Relaxed structures: P-3m1 TiTe2(0001) on F-43m AlAs(110)

13 cells of TiTe2(0001) on 7 of AlAs(110), with [5-4-10] along [1-11]; the film is strained by +0.8% and −2.1% in the plane and +0.9% along its normal. The learned potential PET-MAD placed the film on the substrate, for up to three pairs of terminations. DFT then relaxed up to 6 Å on each side of the interface, with the rest of the substrate held and the rest of the film rigid, and the same atoms of each slab alone.

The interface (63 Al, 63 As, 52 Te and 26 Ti atoms), relaxed in r2SCAN+rVV10:
204
Lattice="-8.0146 5.6672 0 -12.0219 -11.3344 0 0 0 43.2" pbc="T T F"
As -14.03 -7.254 6.773
As -10.022 -7.254 6.773
As -14.03 -1.587 6.773
As -10.022 -1.587 6.773
As -6.015 -1.587 6.773
As -2.008 -1.587 6.773
As -6.015 4.08 6.773
Al -16.033 -6.096 7.452
Al -12.025 -6.096 7.452
Al -8.018 -6.096 7.452
Al -12.025 -0.429 7.452
Al -8.018 -0.429 7.452
Al -4.011 -0.429 7.452
Al -8.018 5.238 7.452
Al -14.025 -8.486 8.895
Al -10.018 -8.486 8.895
Al -14.025 -2.819 8.895
Al -10.018 -2.819 8.895
Al -6.01 -2.819 8.895
Al -10.018 2.849 8.895
Al -6.01 2.849 8.895
As -12.023 -9.909 9.008
As -16.03 -4.242 9.008
As -12.023 -4.242 9.008
As -8.015 -4.242 9.008
As -12.023 1.425 9.008
As -8.015 1.426 9.008
As -4.008 1.426 9.008
As -14.025 -7.112 10.972
As -10.017 -7.112 10.972
Al -16.028 -5.682 11.011
Al -12.02 -5.682 11.011
Al -8.013 -5.682 11.011
As -14.025 -1.445 10.972
As -10.017 -1.445 10.972
As -6.01 -1.445 10.972
As -2.003 -1.445 10.972
Al -12.02 -0.015 11.011
Al -8.013 -0.015 11.011
Al -4.006 -0.015 11.011
As -6.01 4.222 10.972
Al -8.013 5.652 11.011
As -12.022 -9.918 12.994
Al -14.026 -8.501 12.994
Al -10.018 -8.501 12.994
As -16.029 -4.25 12.994
As -12.022 -4.25 12.994
As -8.015 -4.25 12.994
Al -14.026 -2.834 12.994
Al -10.018 -2.834 12.994
Al -6.011 -2.834 12.994
As -12.022 1.417 12.994
As -8.015 1.417 12.994
As -4.007 1.417 12.994
Al -10.018 2.834 12.994
Al -6.011 2.834 12.994
As -14.026 -7.084 14.998
As -10.018 -7.084 14.998
Al -16.029 -5.667 14.998
Al -12.022 -5.667 14.998
Al -8.015 -5.667 14.998
As -14.026 -1.417 14.998
As -10.018 -1.417 14.998
As -6.011 -1.417 14.998
As -2.004 -1.417 14.998
Al -12.022 0 14.998
Al -8.015 0 14.998
Al -4.007 0 14.998
Al 0 0 14.998
As -6.011 4.25 14.998
As -12.022 -9.918 17.002
Al -14.026 -8.501 17.002
Al -10.018 -8.501 17.002
As -16.029 -4.25 17.002
As -12.022 -4.25 17.002
As -8.015 -4.25 17.002
Al -14.026 -2.834 17.002
Al -10.018 -2.834 17.002
Al -6.011 -2.834 17.002
As -12.022 1.417 17.002
As -8.015 1.417 17.002
As -4.007 1.417 17.002
Al -10.018 2.834 17.002
Al -6.011 2.834 17.002
As -14.03 -7.106 19.022
As -10.024 -7.109 19.02
Al -16.03 -5.673 18.995
Al -12.026 -5.678 18.989
Al -8.02 -5.681 18.983
As -14.031 -1.44 19.017
As -10.02 -1.436 19.013
As -6.008 -1.433 19.013
As -2.001 -1.433 19.015
Al -12.027 -0.015 18.98
Al -8.016 -0.011 18.983
Al -4.006 -0.006 18.99
As -6.011 4.232 19.02
Al -8.013 5.663 18.995
As -12.03 -9.909 21.016
As -16.033 -4.236 21.011
As -12.021 -4.231 20.995
As -8.012 -4.231 20.982
As -12.023 1.432 20.978
As -8.02 1.427 20.988
As -4.016 1.425 21.005
Al -14.035 -8.486 21.082
Al -10.025 -8.484 21.084
Al -14.027 -2.814 21.08
Al -10.016 -2.812 21.072
Al -6.011 -2.813 21.068
Al -10.024 2.849 21.067
Al -6.021 2.849 21.076
Al -12.005 -0.398 22.547
Al -16.044 -6.058 22.605
Al -8.001 -6.053 22.561
Al -12.022 -6.049 22.584
Al -8.007 -0.41 22.552
Al -4.013 -0.415 22.575
Al -8.032 5.261 22.602
As -14.026 -7.24 23.195
As -10.005 -7.23 23.192
As -14.007 -1.569 23.194
As -10.008 -1.584 23.197
As -6.015 -1.599 23.2
As -2.02 -1.607 23.2
As -6.025 4.074 23.201
Te -14.655 -8.871 26.403
Te -10.972 -8.427 26.429
Te -16.788 -5.783 26.402
Te -13.104 -5.352 26.404
Te -9.422 -4.924 26.392
Te -5.73 -4.498 26.373
Te -15.303 -2.316 26.438
Te -11.605 -1.875 26.43
Te -7.89 -1.434 26.415
Te -4.168 -0.991 26.403
Te -10.038 1.594 26.362
Te -6.329 2.024 26.374
Te -8.467 5.116 26.399
Ti -16.614 -7.99 28.099
Ti -12.929 -7.546 28.124
Ti -9.244 -7.099 28.137
Ti -18.76 -4.92 28.136
Ti -15.065 -4.476 28.141
Ti -11.374 -4.037 28.133
Ti -7.679 -3.604 28.11
Ti -3.977 -3.18 28.086
Ti -13.565 -0.993 28.132
Ti -9.86 -0.56 28.121
Ti -6.144 -0.13 28.119
Ti -2.429 0.305 28.127
Ti -8.287 2.911 28.081
Te -12.726 -9.717 29.836
Te -14.894 -6.669 29.822
Te -11.201 -6.219 29.836
Te -7.502 -5.773 29.833
Te -17.043 -3.607 29.844
Te -13.344 -3.163 29.842
Te -9.642 -2.728 29.828
Te -5.939 -2.305 29.81
Te -2.239 -1.881 29.799
Te -11.814 0.33 29.822
Te -8.109 0.757 29.817
Te -4.405 1.184 29.823
Te -6.561 4.22 29.804
Te -14.712 -8.811 33.103
Te -11.013 -8.376 33.103
Te -16.87 -5.76 33.103
Te -13.171 -5.324 33.103
Te -9.472 -4.888 33.103
Te -5.773 -4.452 33.103
Te -15.329 -2.272 33.103
Te -11.63 -1.836 33.103
Te -7.931 -1.4 33.103
Te -4.232 -0.965 33.103
Te -10.089 1.651 33.103
Te -6.39 2.087 33.103
Te -8.547 5.139 33.103
Ti -16.673 -7.925 34.818
Ti -12.974 -7.489 34.818
Ti -9.275 -7.053 34.818
Ti -18.831 -4.873 34.818
Ti -15.132 -4.437 34.818
Ti -11.433 -4.001 34.818
Ti -7.734 -3.565 34.818
Ti -4.035 -3.129 34.818
Ti -13.591 -0.95 34.818
Ti -9.892 -0.514 34.818
Ti -6.193 -0.078 34.818
Ti -2.494 0.358 34.818
Ti -8.35 2.974 34.818
Te -12.784 -9.667 36.541
Te -14.941 -6.616 36.541
Te -11.242 -6.18 36.541
Te -7.543 -5.744 36.541
Te -17.099 -3.564 36.541
Te -13.4 -3.128 36.541
Te -9.701 -2.692 36.541
Te -6.002 -2.256 36.541
Te -2.303 -1.82 36.541
Te -11.859 0.359 36.541
Te -8.16 0.795 36.541
Te -4.461 1.231 36.541
Te -6.619 4.283 36.541

The strained slab of P-3m1 TiTe2(0001) alone (52 Te and 26 Ti atoms), relaxed in r2SCAN+rVV10:
78
Lattice="-8.0146 5.6672 0 -12.0219 -11.3344 0 0 0 24" pbc="T T F"
Te -14.662 -8.855 6.947
Te -10.963 -8.419 6.947
Te -16.82 -5.803 6.947
Te -13.121 -5.367 6.946
Te -9.422 -4.931 6.946
Te -5.723 -4.495 6.946
Te -15.278 -2.315 6.946
Te -11.579 -1.879 6.946
Te -7.88 -1.444 6.946
Te -4.182 -1.008 6.946
Te -10.038 1.607 6.946
Te -6.339 2.043 6.946
Te -8.497 5.095 6.947
Ti -16.625 -7.976 8.668
Ti -12.925 -7.539 8.669
Ti -9.225 -7.103 8.668
Ti -18.782 -4.923 8.669
Ti -15.082 -4.488 8.669
Ti -11.384 -4.051 8.669
Ti -7.685 -3.616 8.668
Ti -3.985 -3.18 8.669
Ti -13.542 -0.999 8.668
Ti -9.843 -0.565 8.668
Ti -6.143 -0.129 8.669
Ti -2.444 0.307 8.668
Ti -8.301 2.922 8.669
Te -12.732 -9.714 10.37
Te -14.89 -6.662 10.37
Te -11.19 -6.226 10.37
Te -7.491 -5.79 10.37
Te -17.048 -3.61 10.37
Te -13.348 -3.174 10.37
Te -9.649 -2.739 10.37
Te -5.95 -2.304 10.37
Te -2.251 -1.868 10.37
Te -11.807 0.312 10.37
Te -8.108 0.748 10.37
Te -4.409 1.184 10.37
Te -6.567 4.236 10.37
Te -14.705 -8.818 13.59
Te -11.006 -8.382 13.59
Te -16.863 -5.767 13.59
Te -13.164 -5.331 13.59
Te -9.464 -4.895 13.59
Te -5.765 -4.459 13.59
Te -15.321 -2.279 13.59
Te -11.622 -1.843 13.59
Te -7.923 -1.407 13.59
Te -4.224 -0.972 13.59
Te -10.081 1.644 13.59
Te -6.382 2.08 13.59
Te -8.54 5.132 13.59
Ti -16.666 -7.932 15.304
Ti -12.967 -7.496 15.304
Ti -9.268 -7.06 15.304
Ti -18.823 -4.88 15.304
Ti -15.124 -4.444 15.304
Ti -11.425 -4.008 15.304
Ti -7.726 -3.572 15.304
Ti -4.027 -3.136 15.304
Ti -13.583 -0.957 15.304
Ti -9.884 -0.521 15.304
Ti -6.185 -0.085 15.304
Ti -2.486 0.351 15.304
Ti -8.343 2.967 15.304
Te -12.776 -9.674 17.027
Te -14.934 -6.623 17.027
Te -11.235 -6.187 17.027
Te -7.536 -5.751 17.027
Te -17.091 -3.571 17.027
Te -13.393 -3.135 17.027
Te -9.693 -2.699 17.027
Te -5.994 -2.263 17.027
Te -2.295 -1.827 17.027
Te -11.851 0.352 17.027
Te -8.152 0.788 17.027
Te -4.453 1.224 17.027
Te -6.611 4.276 17.027
